Relaxed structures from a DFT study of these cases, among others:
- tricarbonyl(trimethylenemethane)ruthenium adsorbed on a full inhibitor layer of acetylacetone (enol) (bound by Hacac + OH* → C5H7O2* + H2O; 2.8 per nm²) on wurtzite CoO(0001) with 5.7 bridging OH per nm² (a model of cobalt's native oxide)
- the reaction Ru(tmm)(CO)3 → C7H5O3Ru* + H* (by C-H scission, and then H2O leaves to the gas; Ru(tmm)(CO)3 = tricarbonyl(trimethylenemethane)ruthenium) at a full inhibitor layer of acetylacetone (enol) (bound by Hacac + OH* → C5H7O2* + H2O; 2.8 per nm²) on wurtzite CoO(0001) with 5.7 bridging OH per nm² (a model of cobalt's native oxide)
- the reaction O-H* + Ru(tmm)(CO)3 → O-Ru(CO)3(tmm·H)* (Ru(tmm)(CO)3 = tricarbonyl(trimethylenemethane)ruthenium) at a full inhibitor layer of acetylacetone (enol) (bound by Hacac + OH* → C5H7O2* + H2O; 2.8 per nm²) on wurtzite CoO(0001) with 5.7 bridging OH per nm² (a model of cobalt's native oxide)
- the reaction Ru(tmm)(CO)3 → Ru(tmm)(CO)2* + CO (Ru(tmm)(CO)3 = tricarbonyl(trimethylenemethane)ruthenium) at a full inhibitor layer of acetylacetone (enol) (bound by Hacac + OH* → C5H7O2* + H2O; 2.8 per nm²) on wurtzite CoO(0001) with 5.7 bridging OH per nm² (a model of cobalt's native oxide)
- the reaction [C5H7O2]* + Ru(tmm)(CO)3 → [C5H7O2]Ru(tmm)(CO)2* + CO (Ru(tmm)(CO)3 = tricarbonyl(trimethylenemethane)ruthenium) at a full inhibitor layer of acetylacetone (enol) (bound by Hacac + OH* → C5H7O2* + H2O; 2.8 per nm²) on wurtzite CoO(0001) with 5.7 bridging OH per nm² (a model of cobalt's native oxide)
- tricarbonyl(trimethylenemethane)ruthenium adsorbed on a full inhibitor layer of acetylacetone (enol) (bound by Hacac + OH* → C5H7O2* + H2O; 2.8 per nm²), less one molecule per cell, on wurtzite CoO(0001) with 5.7 bridging OH per nm² (a model of cobalt's native oxide)
- the reaction Ru(tmm)(CO)3 → C7H5O3Ru* + H* (by C-H scission, and then H2O leaves to the gas; Ru(tmm)(CO)3 = tricarbonyl(trimethylenemethane)ruthenium) at a full inhibitor layer of acetylacetone (enol) (bound by Hacac + OH* → C5H7O2* + H2O; 2.8 per nm²), less one molecule per cell, on wurtzite CoO(0001) with 5.7 bridging OH per nm² (a model of cobalt's native oxide)
- the reaction O-H* + Ru(tmm)(CO)3 → O-Ru(CO)3(tmm·H)* (Ru(tmm)(CO)3 = tricarbonyl(trimethylenemethane)ruthenium) at a full inhibitor layer of acetylacetone (enol) (bound by Hacac + OH* → C5H7O2* + H2O; 2.8 per nm²), less one molecule per cell, on wurtzite CoO(0001) with 5.7 bridging OH per nm² (a model of cobalt's native oxide)

They can include metastable forms and reference structures, such as a clean host or a free molecule. Learned potentials proposed many of the starting structures, and made any amorphous part.

A slab (C15Co48H34O59), relaxed in r2SCAN+rVV10 with the first 40 atoms held:
156
Lattice="12.7368 0 0 -6.3684 11.0304 0 0 0 25" pbc="T T F"
H 1.754 0.906 6.001
H 8.122 0.905 6.001
H 0.161 3.662 6
H 6.529 3.664 6.001
H -1.429 6.42 6.001
H 4.937 6.42 6.001
H -3.023 9.176 6.001
H 3.343 9.177 6.001
O 1.616 0.841 6.953
O 7.983 0.842 6.953
O 4.662 0.851 7.036
O 11.029 0.853 7.035
O 0.023 3.599 6.952
O 3.07 3.609 7.035
O 6.391 3.6 6.953
O 9.437 3.61 7.036
O -1.568 6.356 6.953
O 1.477 6.366 7.035
O 4.799 6.357 6.953
O 7.845 6.368 7.035
O -3.161 9.113 6.953
O -0.115 9.124 7.035
O 3.206 9.114 6.953
O 6.253 9.125 7.036
Co -0.131 1.685 7.573
Co 6.237 1.686 7.574
Co -1.722 4.443 7.574
Co 4.645 4.444 7.574
Co -3.314 7.199 7.574
Co 3.053 7.201 7.574
Co -4.906 9.958 7.574
Co 1.461 9.959 7.574
Co 3.227 1.888 7.74
Co 9.595 1.89 7.74
Co 1.635 4.645 7.739
Co 8.002 4.647 7.74
Co 0.044 7.403 7.741
Co 6.411 7.405 7.739
Co -1.549 10.16 7.74
Co 4.818 10.162 7.739
O 6.362 1.808 9.545
O -0.073 1.914 9.506
O -1.684 4.626 9.516
O 4.738 4.559 9.518
O 3.147 7.336 9.539
O -3.264 7.401 9.512
O 1.545 10.103 9.523
O -4.847 10.184 9.5
O 3.245 1.766 9.687
O 9.532 1.885 9.7
O 1.615 4.562 9.696
O 7.914 4.642 9.704
O 0.045 7.27 9.69
O 6.334 7.404 9.695
O -1.56 10.069 9.683
O 4.73 10.159 9.69
Co 1.51 0.994 10.144
Co -1.675 6.465 10.143
Co -3.268 9.25 10.133
Co 7.949 0.888 10.24
Co 6.31 3.647 10.207
Co -0.089 3.739 10.198
Co 4.729 6.39 10.171
Co 3.118 9.182 10.198
Co 3.203 3.619 10.325
Co 0.028 9.129 10.314
Co 6.351 9.276 10.311
Co 4.835 0.866 10.378
Co 11.142 0.989 10.355
Co 9.52 3.73 10.38
Co 1.639 6.386 10.406
Co 7.938 6.499 10.35
O -3.327 9.35 12.047
O 1.44 1.093 12.058
O -0.149 3.839 12.115
O 4.84 6.225 12.099
O -1.774 6.539 12.061
O 3.152 9.117 12.132
O 8.089 0.76 12.176
O 6.338 3.553 12.157
O 11.179 1.006 12.31
O 3.251 3.478 12.276
O 9.46 3.801 12.339
O 7.904 6.591 12.346
O 0.053 8.988 12.262
O 6.382 9.352 12.28
O 4.919 0.751 12.377
O 1.733 6.297 12.414
Co 3.185 1.616 12.833
Co 6.521 1.736 12.79
Co 7.827 4.686 12.811
Co -0.03 7.113 12.83
Co 3.352 7.309 12.775
Co 6.209 7.462 12.754
Co -3.219 7.572 12.821
Co -4.792 10.348 12.827
Co -0.03 2.049 12.911
Co 1.599 4.375 12.932
Co -1.667 4.78 12.911
Co -1.593 9.869 12.891
Co 4.69 10.151 12.887
Co 9.517 1.84 13.047
Co 4.801 4.459 12.971
Co 1.61 9.992 12.974
O 4.754 8.102 14.049
O 2.579 0.327 14.233
O 7.769 2.216 14.302
O 1.006 3.06 14.305
O -0.644 5.868 14.28
O -2.275 8.585 14.262
O 3.348 10.737 14.328
O 6.566 5.016 14.367
O 10.515 2.693 14.591
O 3.812 4.727 14.679
O 0.713 9.88 14.744
H 1.671 2.562 14.795
H -0.012 5.363 14.806
H -1.647 8.086 14.796
H -3.192 10.839 14.785
H 4.803 7.768 14.951
H 8.114 7.044 15.323
C 6.507 5.656 15.47
C 7.743 2.393 15.57
C 3.473 10.513 15.583
C 4.032 5.418 15.72
H 11.644 0.605 15.759
H 5.681 2.856 15.782
C 10.164 2.964 15.779
H 2.321 6.65 15.913
C 1.128 9.763 15.938
H 5.485 9.895 15.856
H 6.084 1.163 16.029
H 8.56 5.474 15.977
C 7.782 6.242 15.994
C 6.417 2.185 16.233
C 5.301 5.842 16.164
C 4.839 10.722 16.169
C 8.869 2.769 16.303
H -0.533 3.22 16.342
C 2.424 10.064 16.387
H -1.54 4.651 16.528
H 2.099 5.013 16.526
C 2.805 5.845 16.48
C -1.517 3.564 16.664
H -0.023 8.152 16.704
H -0.841 9.702 16.765
C 0.124 9.216 16.917
H 7.678 6.644 17
H 5.343 6.389 17.097
H 6.452 2.351 17.308
H 4.824 10.768 17.257
H 8.734 2.945 17.362
H 2.63 9.923 17.44
H 3.028 6.213 17.48
H -1.689 3.347 17.718
H 0.441 9.323 17.953

A slab (C22Co48H40O62Ru), relaxed in r2SCAN+rVV10 with the first 40 atoms held:
173
Lattice="12.7368 0 0 -6.3684 11.0304 0 0 0 27.5" pbc="T T F"
H 1.754 0.906 6
H 8.122 0.905 6.001
H 0.161 3.662 6
H 6.529 3.664 6.001
H -1.429 6.42 6.001
H 4.937 6.42 6
H -3.023 9.176 6.001
H 3.343 9.177 6.001
O 1.616 0.841 6.953
O 7.983 0.842 6.953
O 4.662 0.851 7.036
O 11.029 0.853 7.035
O 0.023 3.599 6.952
O 3.07 3.609 7.035
O 6.391 3.6 6.953
O 9.437 3.61 7.036
O -1.568 6.356 6.953
O 1.477 6.366 7.035
O 4.799 6.357 6.953
O 7.845 6.368 7.035
O -3.161 9.113 6.953
O -0.115 9.124 7.035
O 3.206 9.114 6.953
O 6.253 9.125 7.036
Co -0.131 1.685 7.573
Co 6.237 1.686 7.574
Co -1.722 4.443 7.574
Co 4.645 4.444 7.574
Co -3.314 7.199 7.574
Co 3.053 7.201 7.574
Co -4.906 9.958 7.574
Co 1.461 9.959 7.574
Co 3.227 1.888 7.74
Co 9.595 1.89 7.74
Co 1.635 4.645 7.739
Co 8.002 4.647 7.74
Co 0.044 7.403 7.741
Co 6.411 7.405 7.739
Co -1.549 10.16 7.74
Co 4.818 10.162 7.739
O 6.423 1.834 9.513
O -0.011 1.861 9.534
O -1.667 4.597 9.51
O 4.754 4.579 9.504
O 3.127 7.335 9.537
O -3.262 7.41 9.521
O -4.834 10.142 9.524
O 1.507 10.087 9.529
O 3.198 1.771 9.708
O 9.569 1.866 9.7
O 1.56 4.601 9.681
O 7.93 4.641 9.696
O 0.031 7.308 9.694
O 6.325 7.391 9.685
O -1.592 10.039 9.673
O 4.713 10.148 9.688
Co -1.668 6.446 10.115
Co 4.871 0.865 10.203
Co 7.982 0.872 10.226
Co -0.089 3.699 10.218
Co 3.173 3.681 10.226
Co 6.322 3.665 10.195
Co 4.713 6.408 10.177
Co -3.271 9.229 10.234
Co 3.093 9.179 10.196
Co 1.513 0.908 10.267
Co 7.932 6.497 10.336
Co 6.333 9.256 10.302
Co 11.174 0.969 10.374
Co 9.53 3.716 10.372
Co 1.609 6.417 10.429
Co -0.008 9.145 10.38
O -1.759 6.445 12.023
O 6.3 3.538 12.132
O -0.14 3.755 12.132
O 4.797 6.25 12.097
O 3.102 9.113 12.125
O 8.119 0.739 12.155
O 4.989 0.799 12.174
O 3.178 3.58 12.166
O -3.267 9.36 12.158
O 1.578 0.896 12.25
O 11.246 0.992 12.329
O 9.427 3.781 12.315
O 7.872 6.568 12.323
O -0.086 9.055 12.335
O 6.34 9.313 12.256
Co 3.3 1.717 12.445
O 1.663 6.347 12.424
Co 6.581 1.743 12.751
Co 7.797 4.668 12.798
Co 3.3 7.318 12.804
Co 6.185 7.439 12.788
Co -3.207 7.481 12.763
Co 0.068 1.988 12.944
Co 4.761 4.476 12.939
Co -1.667 4.708 12.938
Co -0.113 7.165 12.893
Co 4.66 10.126 12.872
Co 1.557 4.43 12.974
Co 1.564 9.99 12.993
Co 9.556 1.827 13.053
Co -1.654 10.04 13.05
Co -4.843 10.145 13.061
O 4.721 8.122 14.053
O 7.825 2.221 14.284
O 1.07 3.042 14.313
O 6.417 4.997 14.274
O -0.637 5.819 14.28
O -2.277 8.257 14.275
O 3.284 10.806 14.257
C 4.028 0.171 14.479
O 10.57 2.855 14.518
O 3.62 4.77 14.543
O 3.706 1.263 14.711
H 1.819 2.649 14.772
H -1.75 7.667 14.829
H -3.578 9.214 14.829
O 0.817 9.631 14.781
H -0.022 5.36 14.864
O -4.281 9.898 14.93
H 4.742 7.941 14.998
C 6.347 5.517 15.444
C 3.483 10.623 15.517
H 11.525 0.91 15.636
C 7.837 2.374 15.561
H 7.803 7.04 15.606
H 5.564 10.242 15.649
C 10.236 3.066 15.728
C 3.865 5.331 15.662
H 8.457 5.406 15.731
H 5.751 2.689 15.822
H 2.09 6.453 15.917
C 7.618 6.041 16.023
C 1.257 9.627 15.971
C 4.84 10.972 16.027
H 6.292 1.04 16.113
C 5.142 5.655 16.145
C 6.552 2.092 16.268
C 8.966 2.782 16.268
H -0.469 3.413 16.255
C 2.522 10.09 16.371
C 2.654 5.694 16.473
C -1.462 3.674 16.623
H -1.566 4.764 16.587
H 2.005 4.82 16.571
H 1.489 1.632 16.775
H 0.171 7.99 16.786
H -0.666 9.519 16.868
H 3.929 1.12 16.981
C 0.316 9.055 16.99
H 5.197 6.112 17.122
H 7.579 6.135 17.106
H 4.891 10.967 17.113
Ru -4.307 9.883 17.183
H 6.603 2.294 17.336
H 8.847 2.925 17.333
C -3.224 8.36 17.339
C 6.833 8.958 17.407
H 2.781 10.002 17.418
H 2.903 6.087 17.457
C 1.311 0.942 17.593
O -2.559 7.441 17.565
C 3.674 0.393 17.737
H -1.587 3.363 17.66
O 5.868 8.406 17.737
H 0.667 9.178 18.013
H 0.333 0.999 18.054
H -1.867 11.005 18.3
C 2.413 0.505 18.388
C -4.259 10.448 19.277
H -3.449 10.008 19.847
H -5.229 10.425 19.759

A slab (C21Co48H40O61Ru), relaxed in r2SCAN+rVV10 with the first 40 atoms held:
171
Lattice="12.7368 0 0 -6.3684 11.0304 0 0 0 27.5" pbc="T T F"
H 1.754 0.906 6
H 8.122 0.905 6.001
H 0.161 3.662 6
H 6.529 3.664 6.001
H -1.429 6.42 6.001
H 4.937 6.42 6
H -3.023 9.176 6.001
H 3.343 9.177 6.001
O 1.616 0.841 6.953
O 7.983 0.842 6.953
O 4.662 0.851 7.036
O 11.029 0.853 7.035
O 0.023 3.599 6.952
O 3.07 3.609 7.035
O 6.391 3.6 6.953
O 9.437 3.61 7.036
O -1.568 6.356 6.953
O 1.477 6.366 7.035
O 4.799 6.357 6.953
O 7.845 6.368 7.035
O -3.161 9.113 6.953
O -0.115 9.124 7.035
O 3.206 9.114 6.953
O 6.253 9.125 7.036
Co -0.131 1.685 7.573
Co 6.237 1.686 7.574
Co -1.722 4.443 7.574
Co 4.645 4.444 7.574
Co -3.314 7.199 7.574
Co 3.053 7.201 7.574
Co -4.906 9.958 7.574
Co 1.461 9.959 7.574
Co 3.227 1.888 7.74
Co 9.595 1.89 7.74
Co 1.635 4.645 7.739
Co 8.002 4.647 7.74
Co 0.044 7.403 7.741
Co 6.411 7.405 7.739
Co -1.549 10.16 7.74
Co 4.818 10.162 7.739
O 6.33 1.804 9.547
O -0.024 1.851 9.542
O -1.671 4.597 9.512
O 4.751 4.58 9.506
O 3.139 7.343 9.533
O -3.266 7.424 9.518
O 1.528 10.116 9.513
O -4.836 10.158 9.519
O 3.214 1.751 9.703
O 9.568 1.879 9.698
O 1.58 4.565 9.683
O 7.914 4.634 9.699
O 0.029 7.268 9.678
O 6.323 7.393 9.683
O -1.581 10.077 9.687
O 4.705 10.173 9.682
Co -1.685 6.445 10.113
Co 7.953 0.912 10.193
Co 3.198 3.647 10.246
Co 6.306 3.648 10.205
Co -0.091 3.692 10.208
Co 4.718 6.405 10.184
Co 3.102 9.191 10.186
Co -3.266 9.25 10.227
Co 1.521 0.922 10.269
Co 7.931 6.498 10.328
Co 0.009 9.131 10.285
Co 6.324 9.269 10.276
Co 4.82 0.856 10.39
Co 11.158 0.978 10.408
Co 9.522 3.723 10.379
Co 1.627 6.394 10.383
O -1.779 6.469 12.024
O 8.088 0.824 12.113
O 6.302 3.556 12.148
O -0.15 3.759 12.125
O 4.813 6.25 12.107
O 3.109 9.119 12.113
O -3.263 9.407 12.146
O 3.222 3.542 12.191
O 0.035 8.95 12.217
O 6.301 9.343 12.217
O 1.562 0.936 12.261
O 9.433 3.801 12.326
O 7.88 6.6 12.316
O 4.926 0.733 12.445
O 11.22 0.996 12.373
O 1.715 6.307 12.378
Co 3.295 1.68 12.541
Co -3.215 7.537 12.746
Co 6.54 1.765 12.816
Co 7.802 4.697 12.788
Co -0.053 7.089 12.792
Co 3.316 7.327 12.781
Co 6.19 7.473 12.774
Co 1.585 4.411 12.903
Co -1.667 4.727 12.927
Co 1.55 10.038 12.862
Co 4.648 10.132 12.931
Co 0.047 1.998 12.965
Co 4.775 4.49 12.973
Co -4.866 10.167 13.019
Co 9.525 1.852 13.066
Co -1.534 9.824 13.063
O 4.704 8.169 14.033
O 3.121 10.786 14.223
O 7.823 2.255 14.299
O 1.102 3.096 14.278
O 6.475 5.052 14.291
O -0.637 5.859 14.256
O -2.233 8.368 14.266
O 10.58 2.83 14.549
O 0.36 10.21 14.49
O 3.711 4.751 14.628
H -0.012 5.389 14.82
H -1.687 7.765 14.787
H -3.772 9.097 14.787
O -4.646 9.533 14.836
H 1.81 2.796 14.86
H 4.769 7.94 14.967
C 6.421 5.656 15.42
H 3.226 1.044 15.53
C 3.123 10.57 15.493
C 7.807 2.496 15.561
H 8.549 5.692 15.578
H 7.761 7.281 15.594
C 10.22 3.134 15.732
C 3.952 5.402 15.698
C 0.707 9.973 15.698
H 5.768 3.033 15.836
H 5.179 10.093 15.774
H 0.725 1.358 15.85
H 2.121 6.439 15.938
H 11.142 0.748 15.961
H 6.108 1.323 15.998
C 7.684 6.244 15.952
C 5.221 5.821 16.128
C 6.489 2.316 16.24
C 2 10.168 16.208
C 4.423 10.77 16.184
C 8.931 2.919 16.264
H -0.489 3.53 16.265
H -1.332 9.715 16.274
H -1.614 4.873 16.54
C 2.745 5.751 16.521
C 3.267 0.736 16.574
C -1.49 3.787 16.612
H -0.292 8.336 16.597
C -0.339 9.431 16.614
H 2.152 4.851 16.701
C 0.871 1.023 16.871
H 4.253 0.646 17.009
H 7.699 6.271 17.04
Ru -4.507 10.037 16.99
H 5.279 6.342 17.074
H 6.546 2.437 17.32
H 8.796 3.143 17.314
H 2.137 9.978 17.265
H 4.365 10.628 17.26
C 2.173 1.009 17.443
C -3.344 8.643 17.444
H 0.026 1.134 17.538
H 3.001 6.224 17.468
H -0.185 9.739 17.648
H -1.619 3.509 17.658
C 6.787 9.091 17.687
O -2.675 7.785 17.838
O 5.916 8.537 18.217
C 2.239 0.301 18.7
H 3.209 0.161 19.162
H 1.408 0.399 19.389

A slab (C15Co48H34O59), relaxed in r2SCAN+rVV10 with the first 40 atoms held:
156
Lattice="12.7368 0 0 -6.3684 11.0304 0 0 0 25" pbc="T T F"
H 1.754 0.906 6.001
H 8.122 0.905 6.001
H 0.161 3.662 6
H 6.529 3.664 6.001
H -1.429 6.42 6.001
H 4.937 6.42 6.001
H -3.023 9.176 6.001
H 3.343 9.177 6.001
O 1.616 0.841 6.953
O 7.983 0.842 6.953
O 4.662 0.851 7.036
O 11.029 0.853 7.035
O 0.023 3.599 6.952
O 3.07 3.609 7.035
O 6.391 3.6 6.953
O 9.437 3.61 7.036
O -1.568 6.356 6.953
O 1.477 6.366 7.035
O 4.799 6.357 6.953
O 7.845 6.368 7.035
O -3.161 9.113 6.953
O -0.115 9.124 7.035
O 3.206 9.114 6.953
O 6.253 9.125 7.036
Co -0.131 1.685 7.573
Co 6.237 1.686 7.574
Co -1.722 4.443 7.574
Co 4.645 4.444 7.574
Co -3.314 7.199 7.574
Co 3.053 7.201 7.574
Co -4.906 9.958 7.574
Co 1.461 9.959 7.574
Co 3.227 1.888 7.74
Co 9.595 1.89 7.74
Co 1.635 4.645 7.739
Co 8.002 4.647 7.74
Co 0.044 7.403 7.741
Co 6.411 7.405 7.739
Co -1.549 10.16 7.74
Co 4.818 10.162 7.739
O 6.362 1.807 9.544
O -0.077 1.912 9.506
O -1.687 4.626 9.516
O 4.735 4.557 9.518
O 3.145 7.336 9.538
O -3.266 7.403 9.512
O 1.545 10.102 9.524
O -4.85 10.185 9.5
O 3.244 1.768 9.688
O 9.53 1.885 9.7
O 1.615 4.559 9.695
O 7.913 4.643 9.704
O 0.043 7.269 9.689
O 6.331 7.405 9.694
O -1.562 10.069 9.683
O 4.726 10.159 9.69
Co 1.509 0.996 10.144
Co -1.677 6.466 10.144
Co -3.27 9.251 10.133
Co 7.948 0.886 10.24
Co 6.309 3.647 10.205
Co -0.09 3.739 10.194
Co 4.728 6.388 10.168
Co 3.117 9.179 10.201
Co 3.202 3.619 10.332
Co 7.936 6.501 10.349
Co 0.026 9.128 10.314
Co 6.348 9.277 10.311
Co 4.834 0.866 10.377
Co 11.14 0.989 10.357
Co 9.518 3.729 10.38
Co 1.637 6.385 10.403
O -3.33 9.357 12.046
O 1.436 1.1 12.057
O -0.155 3.841 12.111
O 4.84 6.223 12.095
O -1.776 6.545 12.062
O 3.152 9.111 12.137
O 8.088 0.764 12.177
O 6.335 3.558 12.155
O 11.174 1.009 12.313
O 3.252 3.483 12.285
O 9.461 3.799 12.34
O 7.904 6.596 12.344
O 0.053 8.989 12.261
O 6.377 9.356 12.281
O 4.915 0.753 12.377
O 1.732 6.298 12.408
Co 6.206 7.464 12.747
Co 3.182 1.619 12.836
Co 6.516 1.742 12.787
Co 7.828 4.689 12.802
Co -0.03 7.115 12.828
Co 3.354 7.301 12.784
Co -3.221 7.579 12.821
Co -4.795 10.354 12.825
Co -0.034 2.053 12.912
Co 1.594 4.378 12.926
Co -1.668 4.783 12.905
Co -1.593 9.871 12.892
Co 4.685 10.154 12.885
Co 4.803 4.464 12.982
Co 1.611 9.994 12.972
Co 9.515 1.843 13.052
O 4.759 8.083 14.059
O 2.57 0.332 14.236
O 7.753 2.213 14.305
O 0.996 3.07 14.304
O -0.643 5.87 14.278
O -2.281 8.593 14.264
O 3.346 10.726 14.331
O 6.577 5.015 14.362
O 10.494 2.684 14.608
O 3.822 4.752 14.695
O 0.699 9.905 14.734
H 1.661 2.573 14.795
H -0.009 5.365 14.802
H -1.653 8.092 14.797
H -3.2 10.84 14.781
H 4.823 7.722 14.95
H 8.096 7.089 15.322
C 6.533 5.653 15.466
C 7.716 2.394 15.571
C 3.466 10.48 15.582
H 11.627 0.576 15.802
H 5.658 2.874 15.773
C 10.136 2.959 15.793
C 4.064 5.404 15.755
H 5.481 9.865 15.816
H 8.612 5.507 15.888
C 1.109 9.761 15.926
H 6.044 1.174 16.009
C 7.813 6.248 15.967
H 2.374 6.643 16.088
C 6.385 2.191 16.225
C 5.339 5.827 16.182
C 4.831 10.671 16.173
C 8.838 2.77 16.311
H -0.566 3.174 16.399
C 2.411 10.03 16.379
H -1.528 4.641 16.496
H 2.142 4.963 16.568
C 2.859 5.786 16.571
C -1.546 3.56 16.68
H -0.022 8.145 16.707
H -0.877 9.679 16.711
C 0.095 9.218 16.897
H 7.737 6.605 16.993
H 5.396 6.359 17.124
H 6.411 2.351 17.301
H 4.823 10.668 17.262
H 8.696 2.952 17.368
H 2.615 9.865 17.428
H 3.116 6.066 17.592
H -1.75 3.395 17.738
H 0.388 9.355 17.936

A slab (C22Co48H40O62Ru), relaxed in r2SCAN+rVV10 with the first 40 atoms held:
173
Lattice="12.7368 0 0 -6.3684 11.0304 0 0 0 27.5" pbc="T T F"
H 1.754 0.906 6
H 8.122 0.905 6.001
H 0.161 3.662 6
H 6.529 3.664 6.001
H -1.429 6.42 6.001
H 4.937 6.42 6
H -3.023 9.176 6.001
H 3.343 9.177 6.001
O 1.616 0.841 6.953
O 7.983 0.842 6.953
O 4.662 0.851 7.036
O 11.029 0.853 7.035
O 0.023 3.599 6.952
O 3.07 3.609 7.035
O 6.391 3.6 6.953
O 9.437 3.61 7.036
O -1.568 6.356 6.953
O 1.477 6.366 7.035
O 4.799 6.357 6.953
O 7.845 6.368 7.035
O -3.161 9.113 6.953
O -0.115 9.124 7.035
O 3.206 9.114 6.953
O 6.253 9.125 7.036
Co -0.131 1.685 7.573
Co 6.237 1.686 7.574
Co -1.722 4.443 7.574
Co 4.645 4.444 7.574
Co -3.314 7.199 7.574
Co 3.053 7.201 7.574
Co -4.906 9.958 7.574
Co 1.461 9.959 7.574
Co 3.227 1.888 7.74
Co 9.595 1.89 7.74
Co 1.635 4.645 7.739
Co 8.002 4.647 7.74
Co 0.044 7.403 7.741
Co 6.411 7.405 7.739
Co -1.549 10.16 7.74
Co 4.818 10.162 7.739
O -0.038 1.871 9.532
O -1.695 4.615 9.511
O 4.749 4.595 9.519
O 3.157 7.335 9.54
O -3.267 7.41 9.509
O 1.525 10.106 9.519
O -4.862 10.172 9.521
O 6.361 1.795 9.557
O 3.222 1.767 9.686
O 9.547 1.856 9.708
O 1.562 4.584 9.678
O 7.899 4.601 9.689
O 0.024 7.285 9.684
O 6.339 7.373 9.676
O -1.593 10.057 9.693
O 4.698 10.16 9.677
Co -1.687 6.458 10.14
Co 1.516 0.95 10.229
Co 6.295 3.641 10.221
Co -0.112 3.713 10.195
Co 3.179 3.668 10.219
Co 4.74 6.419 10.239
Co -3.291 9.23 10.187
Co 3.096 9.182 10.204
Co 4.831 0.851 10.335
Co 7.956 0.876 10.256
Co 7.939 6.466 10.322
Co 0.014 9.137 10.322
Co 6.303 9.235 10.275
Co 11.157 0.966 10.387
Co 9.512 3.71 10.369
Co 1.626 6.414 10.387
O -1.787 6.518 12.048
O -0.181 3.81 12.106
O 3.087 9.146 12.126
O -3.386 9.336 12.115
O 8.093 0.75 12.199
O 1.598 1.082 12.211
O 6.269 3.518 12.175
O 3.171 3.578 12.168
O 4.88 6.321 12.162
O 6.256 9.269 12.205
O 11.25 0.982 12.346
O 9.435 3.768 12.316
O 7.926 6.472 12.271
O 0.032 9.025 12.264
O 4.921 0.703 12.431
O 1.702 6.359 12.377
Co 3.368 1.737 12.48
Co -4.939 10.263 12.748
Co 6.553 1.73 12.82
Co 7.795 4.626 12.844
Co -0.066 7.141 12.833
Co 3.325 7.354 12.79
Co 0.025 2.059 12.941
Co 1.543 4.467 12.912
Co 4.749 4.526 12.914
Co -1.7 4.764 12.923
Co -3.267 7.479 12.879
Co -1.641 9.807 12.9
Co 4.647 10.11 12.927
Co 9.562 1.834 13.04
Co 6.322 7.417 13.015
Co 1.574 9.997 13.046
O 4.64 8.207 14.068
O -2.176 8.457 14.213
O 7.818 2.283 14.308
O 1.034 3.14 14.296
O 6.438 5.052 14.348
O -0.639 5.853 14.262
O 3.269 10.838 14.33
O 10.564 2.831 14.53
O 3.59 4.849 14.491
O 7.633 7.908 14.611
H 1.825 2.776 14.703
H -1.53 7.97 14.738
H -0.018 5.358 14.809
O 0.862 9.454 14.845
O -5.147 10.161 14.767
H 4.618 8.059 15.018
C -4.928 8.979 15.223
H -2.461 10.941 15.42
H 11.634 0.779 15.543
C 7.87 2.261 15.592
C 3.809 5.371 15.635
C 6.315 5.393 15.571
C 3.487 10.609 15.575
C 10.26 2.96 15.756
H 8.44 5.564 15.781
H 2.05 6.525 15.835
H 1.833 1.322 15.928
H 6.299 0.891 15.967
H 5.805 2.578 15.98
C 1.364 9.389 16.008
H 5.498 10.141 16.022
C 4.827 10.997 16.124
C 5.069 5.606 16.192
C 6.601 1.892 16.29
C 9.018 2.586 16.309
H -0.444 3.31 16.278
C 7.545 5.576 16.4
C 2.574 5.747 16.401
C 2.589 9.945 16.406
H 3.122 2.396 16.483
H 1.899 4.889 16.455
C -2.508 10.634 16.461
C -1.437 3.571 16.648
H -1.538 4.661 16.588
H -0.188 8.019 16.596
C 2.407 1.629 16.806
H -1.646 10.076 16.798
H 7.487 6.525 16.93
Ru -4.367 9.602 17.031
H 7.612 4.782 17.148
C 0.568 8.654 17.057
H 11.14 0.233 17.18
H 5.097 5.977 17.208
C 3.162 0.458 17.375
H 6.691 1.906 17.375
H 8.931 2.617 17.387
H 2.792 6.116 17.402
H 2.885 9.805 17.439
H 1.725 2.074 17.531
C -3.348 8.168 17.47
H -1.564 3.278 17.691
O -2.666 7.27 17.721
H 1.216 8.052 17.694
H 0.069 9.375 17.711
C 6.825 8.956 17.924
O 5.948 8.511 18.525
C 2.944 0.08 18.691
H -2.787 10.387 19.183
H 2.306 0.68 19.326
